Relaxed surfaces of Na2NiO3 (C2/m)

Miller indices refer to the conventional cell with roughly a = 5.2 Å, b = 9.1 Å, c = 5.6 Å, beta = 108.7°. A slab's termination, or an adsorbate's site, needn't be the most stable one. Unless it was free, the lattice is the bulk crystal's, which may come from another functional.

A (001) slab (16 Na, 8 Ni and 24 O atoms), relaxed in RPBE:
48
Lattice="5.2943 0 0 0.0131 9.1624 0 0 0 25.6373" pbc="T T F"
Na 2.781 1.422 7.703
Na 2.77 4.465 7.762
Na 0.226 6.746 7.821
O 1.502 3.04 8.969
O 4.554 4.91 8.97
O 1.834 0.177 9.138
O 4.521 1.262 9.058
O 1.869 5.95 9.066
O 4.078 7.683 9.115
Ni 3.489 0.016 10.15
Ni 0.855 1.537 10.095
Na 3.568 3.077 10.075
Ni 0.87 4.598 10.071
Ni 3.505 6.159 10.116
Na 0.865 7.684 10.187
O 0.223 3.093 11.13
O 2.51 4.77 11.145
O 5.155 5.911 11.148
O 5.157 0.253 11.209
O 2.509 1.381 11.16
O 2.862 7.641 11.23
Na 1.674 0.018 12.793
Na 4.371 1.617 12.822
Na 1.793 3.133 12.796
Na 4.333 4.61 12.841
Na 1.754 6.126 12.815
Na 4.451 7.725 12.844
O 3.263 0.103 14.408
O 0.968 7.49 14.428
O 0.971 1.832 14.49
O 3.616 2.973 14.493
O 0.608 4.65 14.508
O 3.616 6.362 14.477
Na 5.261 0.059 15.45
Ni 2.62 1.584 15.522
Ni 5.27 6.207 15.543
Ni 2.636 7.727 15.488
Ni 5.256 3.145 15.566
Na 2.557 4.667 15.562
O 2.048 0.06 16.522
O 4.291 7.566 16.499
O 4.257 1.793 16.571
O 1.605 6.481 16.579
O 1.571 2.833 16.668
O 4.624 4.703 16.669
Na 0.605 0.997 17.817
Na 3.356 3.278 17.876
Na 3.345 6.321 17.935

A (001) slab with Cl added as an adsorbate (1 Cl, 16 Na, 8 Ni and 24 O atoms, net moment 1 μB), relaxed in RPBE with the first 33 atoms held:
49
Lattice="5.2943 0 0 0.0131 9.1624 0 0 0 25.6373" pbc="T T F"
Na 2.781 1.422 6.453
Na 2.77 4.465 6.512
Na 0.226 6.746 6.571
O 1.502 3.04 7.719
O 4.554 4.91 7.72
O 4.521 1.262 7.808
O 1.869 5.95 7.816
O 1.834 0.177 7.888
O 4.078 7.683 7.865
Ni 0.855 1.537 8.845
Na 3.568 3.077 8.825
Ni 0.87 4.598 8.821
Ni 3.489 0.016 8.9
Ni 3.505 6.159 8.866
Na 0.865 7.684 8.937
O 2.509 1.381 9.91
O 0.223 3.093 9.88
O 2.51 4.77 9.895
O 5.155 5.911 9.898
O 5.157 0.253 9.959
O 2.862 7.641 9.98
Na 1.674 0.018 11.543
Na 1.793 3.133 11.546
Na 4.371 1.617 11.572
Na 4.333 4.61 11.591
Na 1.754 6.126 11.565
Na 4.451 7.725 11.594
O 3.263 0.103 13.158
O 0.971 1.832 13.24
O 3.616 2.973 13.243
O 3.616 6.362 13.227
O 0.968 7.49 13.178
O 0.608 4.65 13.258
Ni 2.618 7.716 14.227
Na 5.242 0.05 14.339
Ni 2.622 1.603 14.271
Ni 5.268 3.147 14.301
Ni 5.263 6.178 14.308
Na 2.583 4.702 14.449
O 2.021 0.081 15.269
O 4.269 1.862 15.317
O 1.579 6.534 15.323
O 4.212 7.454 15.286
O 1.596 2.847 15.367
O 4.697 4.646 15.359
Na 0.689 1.287 16.934
Na 3.36 3.292 16.882
Na 2.892 7.977 17.046
Cl 3.094 1.119 18.55

A (001) slab with Cl added as an adsorbate (1 Cl, 16 Na, 8 Ni and 24 O atoms, net moment 1 μB), relaxed in RPBE with the first 33 atoms held:
49
Lattice="5.2943 0 0 0.0131 9.1624 0 0 0 25.6373" pbc="T T F"
Na 2.781 1.422 6.453
Na 2.77 4.465 6.512
Na 0.226 6.746 6.571
O 1.502 3.04 7.719
O 4.554 4.91 7.72
O 4.521 1.262 7.808
O 1.869 5.95 7.816
O 1.834 0.177 7.888
O 4.078 7.683 7.865
Ni 0.855 1.537 8.845
Na 3.568 3.077 8.825
Ni 0.87 4.598 8.821
Ni 3.489 0.016 8.9
Ni 3.505 6.159 8.866
Na 0.865 7.684 8.937
O 2.509 1.381 9.91
O 0.223 3.093 9.88
O 2.51 4.77 9.895
O 5.155 5.911 9.898
O 5.157 0.253 9.959
O 2.862 7.641 9.98
Na 1.674 0.018 11.543
Na 1.793 3.133 11.546
Na 4.371 1.617 11.572
Na 4.333 4.61 11.591
Na 1.754 6.126 11.565
Na 4.451 7.725 11.594
O 3.263 0.103 13.158
O 0.971 1.832 13.24
O 3.616 2.973 13.243
O 3.616 6.362 13.227
O 0.968 7.49 13.178
O 0.608 4.65 13.258
Ni 2.622 1.607 14.25
Ni 5.255 3.138 14.298
Ni 5.274 6.193 14.286
Ni 2.623 7.718 14.251
Na 2.594 4.626 14.42
Na 5.274 0.071 14.524
O 2.099 0.094 15.289
O 4.234 1.892 15.321
O 1.581 6.488 15.309
O 4.208 7.441 15.302
O 1.562 2.838 15.356
O 4.681 4.701 15.358
Na 3.26 6.031 16.846
Na 2.754 1.542 17.005
Na 0.317 3.687 17.186
Cl 2.934 3.826 18.539

A (001) slab (16 Na, 8 Ni and 24 O atoms), relaxed in RPBE with the first 33 atoms held:
48
Lattice="5.2943 0 0 0.0131 9.1624 0 0 0 25.6373" pbc="T T F"
Na 2.781 1.422 6.453
Na 2.77 4.465 6.512
Na 0.226 6.746 6.571
O 1.502 3.04 7.719
O 4.554 4.91 7.72
O 4.521 1.262 7.808
O 1.869 5.95 7.816
O 1.834 0.177 7.888
O 4.078 7.683 7.865
Ni 0.855 1.537 8.845
Na 3.568 3.077 8.825
Ni 0.87 4.598 8.821
Ni 3.489 0.016 8.9
Ni 3.505 6.159 8.866
Na 0.865 7.684 8.937
O 2.509 1.381 9.91
O 0.223 3.093 9.88
O 2.51 4.77 9.895
O 5.155 5.911 9.898
O 5.157 0.253 9.959
O 2.862 7.641 9.98
Na 1.674 0.018 11.543
Na 1.793 3.133 11.546
Na 4.371 1.617 11.572
Na 4.333 4.61 11.591
Na 1.754 6.126 11.565
Na 4.451 7.725 11.594
O 3.263 0.103 13.158
O 0.971 1.832 13.24
O 3.616 2.973 13.243
O 3.616 6.362 13.227
O 0.968 7.49 13.178
O 0.608 4.65 13.258
Ni 2.628 7.704 14.218
Na 5.235 0.048 14.259
Ni 2.619 1.604 14.285
Ni 5.263 3.163 14.31
Na 2.583 4.698 14.321
Ni 5.265 6.189 14.304
O 2.023 0.055 15.319
O 1.601 6.446 15.306
O 4.254 7.492 15.295
O 4.221 1.857 15.377
O 1.593 2.887 15.382
O 4.679 4.686 15.358
Na 0.646 1.233 16.567
Na 3.315 3.549 16.616
Na 2.703 7.579 16.838
